Relaxed point defects in K4PdPtAs4 (C2/m)

Each is one defect in a periodic cell, named by the atoms that it adds and removes. Nearby atoms may have rearranged, and its site needn't be the most stable one. Unless it was free, the lattice is the bulk crystal's, which may come from another functional.

K in place of one Pd atom (As20K21Pd4Pt5, charge -1), loosely relaxed in r2SCAN+rVV10:
50
Lattice="7.1686 3.196 -6.0101 7.1471 -9.5881 -0.0248 -7.1256 -9.5881 -5.9605" pbc="T T T"
K 2.891 -12.622 -10.455
As 5.498 -10.718 -10.492
K 2.961 -6.334 -10.512
K 8.172 -12.724 -10.422
K 1.094 -9.568 -10.39
As 5.219 -14.626 -10.169
As -1.993 -7.5 -10.133
Pt 7.134 -9.56 -9.01
Pt -0.106 -6.345 -8.942
As 8.746 -10.833 -7.581
K -1.476 -9.582 -7.56
As 8.85 -4.493 -7.567
As 1.559 -11.488 -7.472
K 4.219 -9.533 -7.46
As 8.771 -8.404 -7.529
As 1.525 -7.613 -7.545
K 6.063 -6.397 -7.476
As 1.615 -5.169 -7.548
K 4.263 -3.218 -7.524
As 1.579 -13.921 -7.386
K 5.906 -12.751 -7.449
K 4.168 -15.853 -7.287
Pd -0.044 -12.672 -5.956
Pd 7.148 -9.636 -6.041
Pd 0.05 -6.345 -5.959
Pd 7.235 -3.312 -6.046
K 3.029 -0.123 -4.714
K 1.3 -3.23 -4.551
As 5.614 -2.06 -4.615
K 2.932 -12.76 -4.479
As 5.585 -10.813 -4.451
K 1.125 -9.584 -4.525
As 5.671 -8.369 -4.456
As -1.578 -7.573 -4.474
K 2.976 -6.453 -4.54
As 5.63 -4.492 -4.53
As -1.66 -11.493 -4.432
K 8.668 -6.399 -4.439
As -1.546 -5.144 -4.422
Pt 7.303 -9.631 -3.057
Pt 0.061 -6.424 -2.991
Pt 7.158 -3.198 -3.02
As 9.189 -8.476 -1.863
As 1.979 -1.352 -1.831
K 6.102 -6.413 -1.608
K -0.972 -3.261 -1.579
K 4.233 -9.647 -1.487
As 1.7 -5.269 -1.508
K 4.301 -3.361 -1.544
K 0.001 0.001 -0.003

K in place of one Pt atom (As20K21Pd5Pt4, charge -1), relaxed in r2SCAN+rVV10:
50
Lattice="7.1686 3.196 -6.0101 7.1471 -9.5881 -0.0248 -7.1256 -9.5881 -5.9605" pbc="T T T"
As 5.149 -14.721 -10.837
K 2.873 -12.661 -10.488
As 5.545 -10.816 -10.533
K 1.057 -9.641 -10.458
K 3.05 -6.398 -10.371
Pt 7.188 -9.653 -9.038
K 0.031 -6.427 -8.98
Pt 0.034 -12.748 -8.943
K 4.163 -16.026 -7.605
As 8.867 -10.772 -7.56
As 8.73 -8.36 -7.574
K 4.333 -3.078 -7.575
As 1.628 -14.018 -7.49
K 6.153 -12.769 -7.534
K 4.342 -9.742 -7.5
As 8.629 -4.391 -7.539
As 1.673 -11.59 -7.446
K -1.088 -9.677 -7.44
K 5.754 -6.413 -7.415
As 1.583 -18.036 -7.327
As 2.121 -5.191 -7.165
As 2.083 -7.665 -7.147
Pd 0.025 -12.806 -5.987
Pd 7.236 -9.627 -6.029
Pd 0.203 -6.397 -6.004
Pd 14.129 -6.434 -6.017
Pd 7.108 -3.18 -5.992
As 12.187 -7.604 -4.858
As -1.551 -5.15 -4.694
As -1.538 -7.575 -4.631
K 8.592 -6.406 -4.614
K 1.137 -15.923 -4.525
K 2.964 -12.772 -4.534
As -1.573 -11.584 -4.486
As 5.637 -10.839 -4.516
K 1.178 -9.57 -4.451
As 5.702 -8.414 -4.493
K 1.293 -3.271 -4.451
As 5.475 -2.047 -4.453
As 5.622 -4.457 -4.45
K 2.863 -0.161 -4.405
K 3.062 -6.441 -4.298
Pt -0.043 -6.302 -3.05
Pt 7.209 -9.674 -2.964
K 4.107 -9.54 -1.717
K 6.003 -6.437 -1.573
As 1.529 -5.161 -1.496
K 4.207 -3.245 -1.472
K -1.303 -3.14 -1.531
As 1.56 -1.286 -1.304

K in place of one As atom (As19K21Pd5Pt5, charge +2), relaxed in r2SCAN+rVV10:
50
Lattice="7.1686 3.196 -6.0101 7.1471 -9.5881 -0.0248 -7.1256 -9.5881 -5.9605" pbc="T T T"
As 5.564 -14.827 -10.478
K 8.442 -12.829 -10.485
K 2.998 -12.698 -10.493
K 2.954 -6.409 -10.47
As 5.68 -10.818 -10.435
K 1.175 -9.622 -10.447
Pt 0.06 -6.433 -8.992
Pt 7.152 -9.395 -8.943
K 6.091 -6.227 -7.815
As 8.74 -10.784 -7.59
K 4.225 -9.733 -7.64
As 8.91 -4.356 -7.619
K 4.249 -16.04 -7.512
As 1.705 -13.969 -7.468
K 5.929 -12.87 -7.53
As 1.583 -11.564 -7.501
K -1.129 -9.583 -7.509
As 1.588 -5.146 -7.505
K 4.223 -3.201 -7.504
K 5.936 -0.074 -7.501
As 1.711 -7.565 -7.43
As 8.704 -8.405 -7.317
Pd 0.046 -12.805 -5.972
Pd -0.016 -6.377 -6.012
Pd 7.21 -3.338 -6.036
Pd 7.154 -9.88 -5.902
K 5.236 -7.706 -4.759
As 5.544 -2.182 -4.551
K 2.895 -12.784 -4.491
As -1.62 -11.597 -4.533
As 5.49 -10.862 -4.469
K 1.17 -9.587 -4.546
As -1.613 -7.597 -4.522
K 8.708 -6.266 -4.484
K 2.668 -5.949 -4.485
As -1.627 -5.184 -4.49
As 5.672 -4.6 -4.508
K 1.108 -3.155 -4.49
K 2.989 -0.068 -4.482
As 5.605 1.934 -4.534
Pt 7.097 -9.853 -3.074
Pt -0.027 -6.359 -2.996
Pt 7.185 -3.248 -3.029
As 8.684 -8.396 -1.662
As 1.538 -5.145 -1.47
K 4.242 -3.217 -1.515
As 1.619 -1.18 -1.464
K 4.209 -9.717 -1.446
K 6.03 -6.297 -1.317
Pd 7.124 -9.544 -0.073

K in place of one As atom (As19K21Pd5Pt5, charge +1, atomic moments summing to 0.5 μB), relaxed in r2SCAN+rVV10:
50
Lattice="7.1686 3.196 -6.0101 7.1471 -9.5881 -0.0248 -7.1256 -9.5881 -5.9605" pbc="T T T"
As 5.554 -14.809 -10.471
K 8.441 -12.822 -10.482
K 2.993 -12.7 -10.499
K 1.165 -9.605 -10.458
K 2.945 -6.405 -10.499
As 5.68 -10.815 -10.434
Pt 0.049 -6.424 -8.993
Pt 7.153 -9.381 -8.944
K 6.115 -6.257 -7.773
As 8.693 -10.831 -7.604
K 4.248 -9.726 -7.606
As 8.919 -4.35 -7.623
K 4.245 -16.037 -7.509
As 1.708 -13.957 -7.47
K 5.918 -12.848 -7.477
As 1.579 -11.553 -7.511
K -1.137 -9.572 -7.499
As 1.584 -5.147 -7.511
K 4.212 -3.192 -7.515
As 1.706 -7.571 -7.439
As 8.766 -8.421 -7.34
Pd 0.046 -12.793 -5.975
Pd -0.018 -6.385 -6.013
Pd 7.209 -3.33 -6.043
Pd 7.196 -9.791 -5.877
K 5.169 -7.749 -4.686
As 5.541 -2.182 -4.56
K 2.914 -12.77 -4.46
As -1.619 -11.589 -4.531
As 5.513 -10.902 -4.486
K 1.204 -9.612 -4.53
As -1.574 -7.661 -4.521
K 8.694 -6.32 -4.491
K 2.658 -5.937 -4.499
As -1.666 -5.238 -4.497
As 5.672 -4.606 -4.516
K 1.065 -3.129 -4.482
K 2.991 -0.078 -4.478
As 5.587 1.947 -4.539
Pt 7.137 -9.762 -3.103
Pt -0.032 -6.363 -3
Pt 7.18 -3.247 -3.034
As 8.729 -8.417 -1.651
K -1.244 -3.242 -1.553
K 4.24 -9.711 -1.492
As 1.529 -5.136 -1.481
K 4.228 -3.203 -1.511
As 1.575 -1.239 -1.429
K 6.072 -6.311 -1.318
Pd 7.109 -9.521 -0.074

Pd in place of one K atom (As20K19Pd6Pt5, charge -1), relaxed in r2SCAN+rVV10:
50
Lattice="7.1686 3.196 -6.0101 7.1471 -9.5881 -0.0248 -7.1256 -9.5881 -5.9605" pbc="T T T"
Pd 0.083 -6.369 -11.931
As 5.694 -14.671 -10.462
As 5.602 -10.693 -10.461
K 2.993 -12.661 -10.408
K 1.01 -9.578 -10.438
K 3.029 -6.416 -10.398
Pt -0.033 -12.703 -8.958
Pt 7.267 -9.676 -8.952
Pt -0.039 -6.581 -8.943
K -1.773 -9.586 -7.799
K 6.388 -6.395 -7.618
As 1.66 -13.857 -7.504
K 6.116 -12.768 -7.49
As 1.496 -11.357 -7.507
As 8.893 -10.884 -7.489
K 4.27 -9.478 -7.455
As 8.956 -8.471 -7.512
As 1.695 -5.396 -7.532
K 4.264 -3.421 -7.502
As 1.778 -17.992 -7.382
K 4.245 -15.838 -7.443
As 8.888 -4.264 -7.43
As 1.326 -7.886 -7.343
Pd 0.041 -12.593 -5.971
Pd 7.304 -9.609 -6.003
Pd -0.018 -6.194 -5.974
Pd 7.131 -3.286 -5.945
Pd 0.319 -9.68 -5.704
K 2.891 -12.345 -4.564
As 5.416 2.096 -4.574
K 1.337 -15.802 -4.494
As 5.736 -10.788 -4.468
As 5.73 -8.356 -4.522
As -1.23 -7.853 -4.525
K 2.807 -6.911 -4.51
As 5.414 -2.117 -4.537
K 2.933 -0.05 -4.511
As -1.334 -11.377 -4.382
K 8.484 -6.344 -4.449
As -1.705 -5.328 -4.416
As 5.532 -4.535 -4.435
K 1.299 -3.353 -4.449
Pt 7.286 -9.501 -2.969
Pt 0.01 -6.338 -2.93
K 4.27 -9.507 -1.584
K -1.332 -3.216 -1.56
K 6.124 -6.37 -1.476
As 1.47 -5.067 -1.366
K 4.23 -3.315 -1.424
As 1.645 -1.246 -1.439

Pd in place of one K atom (As20K19Pd6Pt5, charge -3), loosely relaxed in r2SCAN+rVV10:
50
Lattice="7.1686 3.196 -6.0101 7.1471 -9.5881 -0.0248 -7.1256 -9.5881 -5.9605" pbc="T T T"
As 5.595 -14.639 -10.507
K 2.934 -12.649 -10.392
As 5.686 -11.036 -10.399
K 0.997 -9.578 -10.425
K 3.056 -6.442 -10.389
Pt 7.205 -9.679 -8.95
Pt -0.072 -6.412 -8.974
K -1.728 -9.507 -7.767
K 6.366 -6.416 -7.64
K 4.291 -3.339 -7.646
As 1.661 -13.805 -7.513
K 6.123 -12.796 -7.457
As 8.865 -10.903 -7.49
K 4.243 -9.567 -7.492
As 8.904 -8.489 -7.501
As 1.385 -7.799 -7.468
As 1.681 -5.321 -7.525
As 1.751 -17.963 -7.449
As 1.354 -11.308 -7.429
As 8.831 -4.254 -7.444
K 4.238 -15.794 -7.346
Pd 0.04 -19.084 -5.966
Pd 7.248 -9.669 -6.001
Pd -0.051 -6.287 -5.977
Pd 7.073 -3.229 -5.97
Pd -0.054 -12.818 -5.924
Pd 0.233 -9.765 -5.519
As 5.48 2.044 -4.592
K 1.354 -15.911 -4.465
K 2.852 -12.421 -4.542
As 5.678 -10.846 -4.48
As 5.783 -8.291 -4.5
As -1.179 -7.933 -4.537
K 2.791 -6.969 -4.543
K 8.462 -6.281 -4.465
As 5.498 -4.521 -4.465
K 1.433 -3.318 -4.466
As 5.373 -2.07 -4.525
K 2.919 0.022 -4.513
As -1.297 -11.389 -4.408
As -1.498 -4.895 -4.44
Pt 7.252 -9.662 -2.98
Pt -0.014 -6.334 -3.002
Pt 7.017 -3.121 -2.971
K 4.236 -9.513 -1.604
K -1.298 -3.174 -1.565
K 6.132 -6.365 -1.481
As 1.442 -5.053 -1.4
As 1.663 -1.224 -1.397
K 4.219 -3.313 -1.336

Pd in place of one As atom (As19K20Pd6Pt5, charge +1), relaxed in r2SCAN+rVV10:
50
Lattice="7.1686 3.196 -6.0101 7.1471 -9.5881 -0.0248 -7.1256 -9.5881 -5.9605" pbc="T T T"
As 5.595 -14.731 -10.526
K 2.956 -12.688 -10.511
K 0.819 -9.738 -10.454
As 5.71 -10.799 -10.398
K 2.921 -6.536 -10.428
Pt 7.3 -9.432 -8.999
Pt -0.044 -6.467 -9.014
K 5.928 -12.782 -7.586
As 1.509 -11.507 -7.55
K 4.222 -9.491 -7.611
K 6.191 -6.426 -7.621
K 5.7 0.062 -7.583
As 1.83 -18.103 -7.461
K 4.277 -15.981 -7.501
As 1.819 -13.902 -7.498
As 8.75 -10.767 -7.483
As 9.054 -8.39 -7.548
As 1.522 -7.618 -7.456
As 1.514 -5.202 -7.514
As 8.818 -4.29 -7.539
K 4.172 -3.337 -7.514
K -1.31 -9.604 -7.445
Pd 0.103 -12.861 -5.986
Pd 7.253 -9.361 -6.021
Pd -0.074 -6.374 -5.972
Pd 7.091 -3.406 -5.979
K 3.049 -12.535 -4.589
As 5.445 -10.058 -4.599
As 5.453 2.027 -4.61
As -1.497 -11.575 -4.548
K 1.231 -9.485 -4.511
As -1.667 -7.619 -4.487
Pd 5.751 -7.54 -4.485
K 8.908 -6.526 -4.525
K 2.825 -6.166 -4.482
As -1.719 -5.199 -4.454
As 5.971 -5.058 -4.463
K 0.882 -3.091 -4.498
K 3.029 -0.23 -4.482
K 1.407 -15.953 -4.446
As 5.25 -2.691 -4.449
Pt 7.198 -9.495 -3.085
Pt -0.088 -6.409 -2.977
Pt 7.138 -3.378 -2.997
K 4.294 -9.347 -1.591
As 1.47 -1.289 -1.558
K 6.296 -6.418 -1.383
As 1.352 -5.091 -1.435
K 4.169 -3.369 -1.386
Pd 7.148 -9.576 -0.066

Pd in place of one As atom (As19K20Pd6Pt5, charge -1), relaxed in r2SCAN+rVV10:
50
Lattice="7.1686 3.196 -6.0101 7.1471 -9.5881 -0.0248 -7.1256 -9.5881 -5.9605" pbc="T T T"
As 5.619 -14.639 -10.506
K 2.915 -12.719 -10.494
K 1.048 -9.599 -10.465
As 5.624 -10.782 -10.433
K 2.901 -6.476 -10.432
Pt 7.248 -9.464 -9.027
Pt -0.054 -6.432 -8.992
As 1.498 -11.553 -7.575
K -1.296 -9.635 -7.579
K 4.219 -9.484 -7.568
As 9.007 -8.386 -7.581
K 6.173 -6.464 -7.583
As 1.823 -18.096 -7.479
K 4.273 -15.971 -7.482
As 1.748 -13.954 -7.484
K 5.941 -12.708 -7.532
As 8.78 -10.793 -7.548
As 1.487 -5.174 -7.456
As 8.78 -4.378 -7.49
As 1.517 -7.6 -7.446
K 5.731 -0.053 -7.408
K 4.193 -3.359 -7.275
Pd 0.013 -12.857 -6.03
Pd 7.272 -9.424 -6.033
Pd -0.088 -6.399 -5.932
Pd 7.062 -3.448 -5.912
K 3.033 -12.585 -4.573
As -1.559 -11.553 -4.566
As 5.424 -10.186 -4.612
As 5.452 2.077 -4.586
K 1.192 -9.542 -4.527
Pd 5.821 -7.651 -4.504
As -1.691 -7.647 -4.451
K 8.965 -6.555 -4.53
As 6.022 -5.231 -4.457
K 0.84 -3.085 -4.453
K 3.018 -0.174 -4.5
K 1.372 -15.916 -4.437
K 2.845 -6.287 -4.438
As -1.731 -5.233 -4.395
As 5.57 -2.024 -4.449
Pt 7.21 -9.564 -3.089
Pt 7.093 -3.462 -3.054
Pt -0.119 -6.474 -2.918
K 4.303 -9.397 -1.624
K 4.172 -3.369 -1.63
As 1.467 -1.305 -1.508
K 6.261 -6.46 -1.408
As 1.374 -5.168 -1.41
Pd 7.137 -9.56 -0.048

Pd in place of one As atom (As19K20Pd6Pt5, charge -2, atomic moments summing to 0.7 μB), relaxed in r2SCAN+rVV10:
50
Lattice="7.1686 3.196 -6.0101 7.1471 -9.5881 -0.0248 -7.1256 -9.5881 -5.9605" pbc="T T T"
As 5.627 -14.653 -10.493
K 2.914 -12.744 -10.495
As 5.599 -10.784 -10.482
K 1.13 -9.599 -10.471
K 2.903 -6.459 -10.443
Pt 7.235 -9.536 -9.041
Pt -0.051 -6.46 -8.98
As 1.551 -11.554 -7.566
As 8.819 -10.837 -7.58
K -1.262 -9.643 -7.582
K 4.233 -9.489 -7.585
As 8.949 -8.393 -7.577
K 6.169 -6.471 -7.557
As 1.789 -18.079 -7.467
K 4.266 -15.978 -7.483
As 1.716 -13.965 -7.49
K 5.955 -12.702 -7.547
As 1.51 -5.183 -7.467
As 8.762 -4.383 -7.482
As 1.544 -7.613 -7.447
K 5.756 -0.045 -7.41
K 4.211 -3.358 -7.254
Pd 7.218 -9.538 -6.069
Pd 0.013 -12.825 -6.038
Pd -0.062 -6.405 -5.938
Pd 7.069 -3.401 -5.919
As -1.562 -11.547 -4.554
As 5.338 -10.093 -4.577
As 5.467 2.027 -4.559
K 3.046 -12.583 -4.529
K 1.207 -9.566 -4.503
Pd 5.848 -7.615 -4.496
K 8.902 -6.552 -4.522
K 0.846 -3.069 -4.462
As 5.603 -1.931 -4.468
K 2.967 -0.162 -4.513
K 1.35 -15.909 -4.448
As -1.674 -7.638 -4.446
K 2.882 -6.358 -4.427
As -1.703 -5.221 -4.421
As 5.986 -5.161 -4.446
Pt 7.159 -9.582 -3.06
Pt 7.088 -3.394 -3.055
Pt -0.103 -6.442 -2.926
K 4.185 -3.344 -1.678
K 4.264 -9.438 -1.557
As 1.485 -1.303 -1.517
K 6.211 -6.462 -1.42
As 1.423 -5.162 -1.428
Pd 7.131 -9.593 -0.034

Pt in place of one K atom (As20K19Pd5Pt6, charge -1), relaxed in r2SCAN+rVV10:
50
Lattice="7.1686 3.196 -6.0101 7.1471 -9.5881 -0.0248 -7.1256 -9.5881 -5.9605" pbc="T T T"
Pd 0.07 -6.371 -11.929
As 5.666 -14.639 -10.487
K 2.969 -12.611 -10.392
As 5.609 -10.721 -10.387
K 0.924 -9.568 -10.427
K 3.069 -6.497 -10.395
Pt 7.295 -9.653 -8.954
Pt -0.056 -6.509 -8.953
Pt -0.058 -12.649 -8.916
K -1.834 -9.585 -7.82
K 6.47 -6.407 -7.671
As 1.72 -13.838 -7.555
K 5.763 0.007 -7.571
K 6.107 -12.779 -7.487
As 8.884 -10.91 -7.478
K 4.261 -9.492 -7.457
As 9.019 -8.503 -7.51
As 1.699 -5.37 -7.54
K 4.287 -3.438 -7.493
As 1.779 -17.999 -7.373
K 4.241 -15.847 -7.429
As 1.378 -11.316 -7.393
As 1.329 -7.864 -7.398
As 8.893 -4.201 -7.416
Pd 0.039 -12.998 -5.98
Pd 7.317 -9.6 -6.012
Pd -0.028 -6.176 -5.992
Pd 7.118 -3.27 -5.921
Pt 0.322 -9.599 -5.723
K 2.863 -12.291 -4.582
As 5.39 2.126 -4.567
K 1.382 -15.868 -4.455
As -1.138 -11.334 -4.508
As 5.734 -10.77 -4.485
As 5.75 -8.337 -4.531
As -1.205 -7.849 -4.533
K 2.772 -6.996 -4.528
K 8.521 -6.344 -4.464
As 5.364 -2.149 -4.507
K 2.929 -0.051 -4.501
As -1.684 -5.282 -4.422
As 5.567 -4.559 -4.415
K 1.306 -3.343 -4.443
Pt 7.285 -9.51 -2.969
Pt 0.006 -6.3 -2.932
K 4.263 -9.467 -1.596
K 6.147 -6.398 -1.495
K 4.214 -3.338 -1.388
As 1.632 -1.252 -1.427
As 1.414 -5.014 -1.344

Pt in place of one K atom (As20K19Pd5Pt6, charge -3), loosely relaxed in r2SCAN+rVV10:
50
Lattice="7.1686 3.196 -6.0101 7.1471 -9.5881 -0.0248 -7.1256 -9.5881 -5.9605" pbc="T T T"
As 5.578 -14.634 -10.534
K 2.908 -12.66 -10.392
As 5.676 -11.109 -10.365
K 1.008 -9.574 -10.407
K 3.104 -6.417 -10.417
Pt -0.059 -6.368 -9.004
Pt -0.11 -12.672 -8.909
Pt 7.203 -9.748 -8.92
K -1.724 -9.45 -7.809
K 6.392 -6.423 -7.682
K 4.336 -3.317 -7.678
As 1.701 -5.247 -7.574
As 1.779 -17.953 -7.457
As 1.68 -13.796 -7.518
As 8.893 -10.923 -7.468
As 8.897 -8.507 -7.494
As 1.428 -7.712 -7.508
K 6.117 -12.787 -7.431
As 1.288 -11.278 -7.351
K 4.23 -9.605 -7.435
As 8.839 -4.245 -7.445
K 4.256 -15.768 -7.329
Pd 0.059 -19.063 -5.978
Pd 7.26 -9.696 -5.984
Pd -0.003 -6.227 -6.004
Pd 7.075 -3.226 -5.97
Pd -0.051 -12.904 -5.895
Pt 0.132 -9.896 -5.447
As -1.071 -7.942 -4.596
K 2.78 -7.034 -4.56
As 5.503 2.057 -4.611
K 1.354 -15.923 -4.474
K 2.843 -12.401 -4.524
As 5.695 -10.861 -4.457
As 5.804 -8.294 -4.497
K 8.474 -6.281 -4.466
As 5.511 -4.513 -4.46
K 1.495 -3.311 -4.466
As 5.377 -2.069 -4.521
K 2.936 0.038 -4.515
As -1.339 -11.524 -4.383
As -1.445 -4.84 -4.442
Pt 7.274 -9.668 -2.976
Pt 0.019 -6.326 -3.026
K 4.235 -9.516 -1.612
K -1.269 -3.157 -1.555
K 6.143 -6.372 -1.495
As 1.445 -5.044 -1.391
As 1.69 -1.216 -1.391
K 4.231 -3.31 -1.331

Pt in place of one As atom (As19K20Pd5Pt6, charge +1), relaxed in r2SCAN+rVV10:
50
Lattice="7.1686 3.196 -6.0101 7.1471 -9.5881 -0.0248 -7.1256 -9.5881 -5.9605" pbc="T T T"
As 5.595 -14.731 -10.532
K 2.949 -12.694 -10.508
K 0.799 -9.745 -10.455
As 5.709 -10.798 -10.389
K 2.922 -6.541 -10.424
Pt 7.307 -9.424 -9.003
Pt -0.049 -6.467 -9.016
K 5.932 -12.78 -7.59
As 1.489 -11.506 -7.556
K 4.22 -9.475 -7.603
As 9.072 -8.382 -7.564
K 6.188 -6.431 -7.621
K 4.276 -15.975 -7.503
As 1.821 -13.897 -7.5
As 8.749 -10.759 -7.479
As 1.511 -7.619 -7.457
As 1.516 -5.203 -7.52
As 8.806 -4.285 -7.536
K 4.168 -3.326 -7.533
As 1.847 -18.105 -7.447
K -1.322 -9.6 -7.437
Pd 0.101 -12.87 -5.983
Pd 7.266 -9.342 -6.029
Pd -0.076 -6.365 -5.975
Pd 7.074 -3.427 -5.976
K 3.05 -12.527 -4.597
As 5.448 -10.019 -4.599
As 5.448 2.028 -4.614
As -1.494 -11.575 -4.549
K 1.231 -9.471 -4.512
As -1.67 -7.611 -4.492
Pt 5.761 -7.528 -4.475
K 8.944 -6.562 -4.53
K 2.829 -6.146 -4.48
As -1.721 -5.189 -4.458
As 6.025 -5.11 -4.466
K 0.889 -3.089 -4.5
K 3.04 -0.248 -4.486
K 1.408 -15.953 -4.446
As 5.208 -2.765 -4.439
Pt 7.209 -9.485 -3.076
Pt -0.093 -6.404 -2.978
Pt 7.119 -3.404 -2.989
K 4.295 -9.307 -1.604
K -1.471 -3.111 -1.585
As 1.474 -1.29 -1.566
K 6.312 -6.431 -1.375
As 1.334 -5.09 -1.422
K 4.156 -3.382 -1.359
Pd 7.154 -9.585 -0.063

Pt in place of one As atom (As19K20Pd5Pt6, charge -1), relaxed in r2SCAN+rVV10:
50
Lattice="7.1686 3.196 -6.0101 7.1471 -9.5881 -0.0248 -7.1256 -9.5881 -5.9605" pbc="T T T"
As 5.625 -14.637 -10.503
K 2.92 -12.714 -10.5
K 1.064 -9.578 -10.468
As 5.632 -10.784 -10.439
K 2.904 -6.476 -10.424
Pt 7.256 -9.458 -9.041
Pt -0.057 -6.44 -8.987
As 1.491 -11.562 -7.601
K -1.306 -9.634 -7.582
K 4.227 -9.466 -7.565
As 9.014 -8.38 -7.596
K 6.17 -6.473 -7.588
As 1.837 -18.103 -7.46
K 4.272 -15.971 -7.481
As 1.75 -13.96 -7.492
K 5.953 -12.709 -7.542
As 8.782 -10.787 -7.55
As 1.492 -5.18 -7.454
As 8.767 -4.387 -7.485
As 1.506 -7.605 -7.44
K 5.715 -0.032 -7.4
K 4.191 -3.355 -7.254
Pd 0.012 -12.858 -6.046
Pd 7.274 -9.427 -6.044
Pd -0.095 -6.39 -5.929
Pd 7.051 -3.462 -5.902
K 3.035 -12.579 -4.586
As -1.56 -11.558 -4.578
As 5.427 -10.157 -4.608
As 5.448 2.081 -4.582
K 1.176 -9.549 -4.535
Pt 5.866 -7.632 -4.493
K 8.958 -6.541 -4.534
As 5.975 -5.249 -4.451
K 3.013 -0.17 -4.498
K 1.377 -15.918 -4.436
As -1.694 -7.645 -4.449
K 2.842 -6.343 -4.437
As -1.738 -5.231 -4.387
K 0.834 -3.087 -4.449
As 5.594 -1.987 -4.445
Pt 7.214 -9.567 -3.074
Pt 7.088 -3.478 -3.063
Pt -0.127 -6.475 -2.912
K 4.17 -3.386 -1.653
K 4.31 -9.368 -1.628
As 1.472 -1.309 -1.511
K 6.281 -6.471 -1.398
As 1.356 -5.18 -1.39
Pd 7.144 -9.57 -0.039

As in place of one K atom (As21K19Pd5Pt5, charge -2), relaxed in r2SCAN+rVV10:
50
Lattice="7.1686 3.196 -6.0101 7.1471 -9.5881 -0.0248 -7.1256 -9.5881 -5.9605" pbc="T T T"
K 1.933 -8.696 -10.476
As 5.549 -14.788 -10.43
K 2.929 -12.672 -10.439
As 5.689 -10.826 -10.418
Pt 7.183 -9.469 -8.919
Pt 0.046 -6.371 -8.908
K 5.947 -12.789 -7.586
K -0.842 -9.581 -7.584
K 4.227 -16.151 -7.49
As 1.674 -11.622 -7.49
K 4.224 -9.6 -7.475
K 5.92 -6.438 -7.534
As 8.74 -4.47 -7.53
As 1.67 -14.057 -7.381
As 8.772 -10.818 -7.449
As 8.788 -8.391 -7.368
As 1.678 -7.505 -7.366
K 4.225 -3.249 -7.407
K 5.854 -0.142 -7.354
As 1.533 -5.112 -7.336
As -4.031 -9.579 -6.831
Pd 7.133 -9.649 -5.953
Pd 7.191 -3.243 -5.974
Pd 0.034 -12.764 -5.944
Pd -0.038 -6.434 -5.885
As 5.39 -10.81 -4.531
As 5.457 -8.384 -4.537
K -5.27 -7.248 -4.49
K 8.249 -6.358 -4.52
As 5.485 -4.36 -4.483
K 1.011 -3.21 -4.456
As 5.623 1.967 -4.465
K 2.846 -12.921 -4.434
As -1.628 -11.593 -4.449
K 1.211 -9.631 -4.447
K 2.896 -6.361 -4.414
As -1.69 -5.231 -4.429
As 5.748 -1.937 -4.428
As -1.613 -7.65 -4.343
K 2.972 -0.035 -4.293
Pt 7.111 -9.629 -3.042
Pt -0.015 -6.267 -2.918
Pt 7.18 -3.391 -2.947
As 8.375 -8.082 -1.649
As 1.227 -1.521 -1.558
K 4.19 -9.584 -1.517
K 4.21 -3.016 -1.53
K 5.805 -6.261 -1.387
As 1.675 -5.21 -1.423
Pd 7.016 -9.564 -0.109

As in place of one K atom (As21K19Pd5Pt5, charge -4), relaxed in r2SCAN+rVV10:
50
Lattice="7.1686 3.196 -6.0101 7.1471 -9.5881 -0.0248 -7.1256 -9.5881 -5.9605" pbc="T T T"
As 5.678 -10.835 -10.456
K 1.759 -8.857 -10.498
As 5.559 -14.709 -10.428
K 2.947 -12.676 -10.443
Pt 0.052 -12.854 -8.921
Pt 7.204 -9.575 -8.932
Pt -0.007 -6.38 -8.917
K 5.932 -12.783 -7.57
K 4.214 -16.162 -7.482
As 1.706 -11.588 -7.47
K -0.87 -9.593 -7.534
K 4.246 -9.543 -7.479
K 6.006 -6.427 -7.508
As 8.772 -4.46 -7.491
As 1.659 -14.047 -7.42
As 8.787 -10.86 -7.412
As 8.803 -8.413 -7.394
As 1.641 -7.517 -7.388
As 1.509 -5.109 -7.36
K 4.245 -3.299 -7.377
K 5.817 -0.136 -7.389
As -4.07 -9.59 -6.75
Pd 14.115 -6.382 -6.107
Pd 7.122 -9.628 -5.965
Pd 7.183 -3.21 -5.96
Pd 0.047 -12.764 -5.948
Pd -0.052 -6.42 -5.88
As 5.477 -8.295 -4.565
K 1.732 -16.724 -4.514
As 5.434 -10.887 -4.549
K 8.324 -6.36 -4.499
As 5.567 -4.439 -4.462
As 5.794 -1.811 -4.451
As 5.608 1.9 -4.456
K 2.885 -12.924 -4.446
As -1.529 -11.513 -4.427
K 1.307 -9.619 -4.441
As -1.562 -7.751 -4.357
K 2.921 -6.326 -4.434
As -1.689 -5.244 -4.394
K 1.005 -3.238 -4.449
K 2.97 -0.06 -4.266
Pt 7.072 -9.591 -3.073
Pt -0.017 -6.37 -2.914
As 8.34 -8.083 -1.614
As 1.184 -1.505 -1.571
K 4.19 -9.599 -1.541
K 4.216 -2.99 -1.539
K 5.79 -6.259 -1.439
As 1.654 -5.176 -1.441
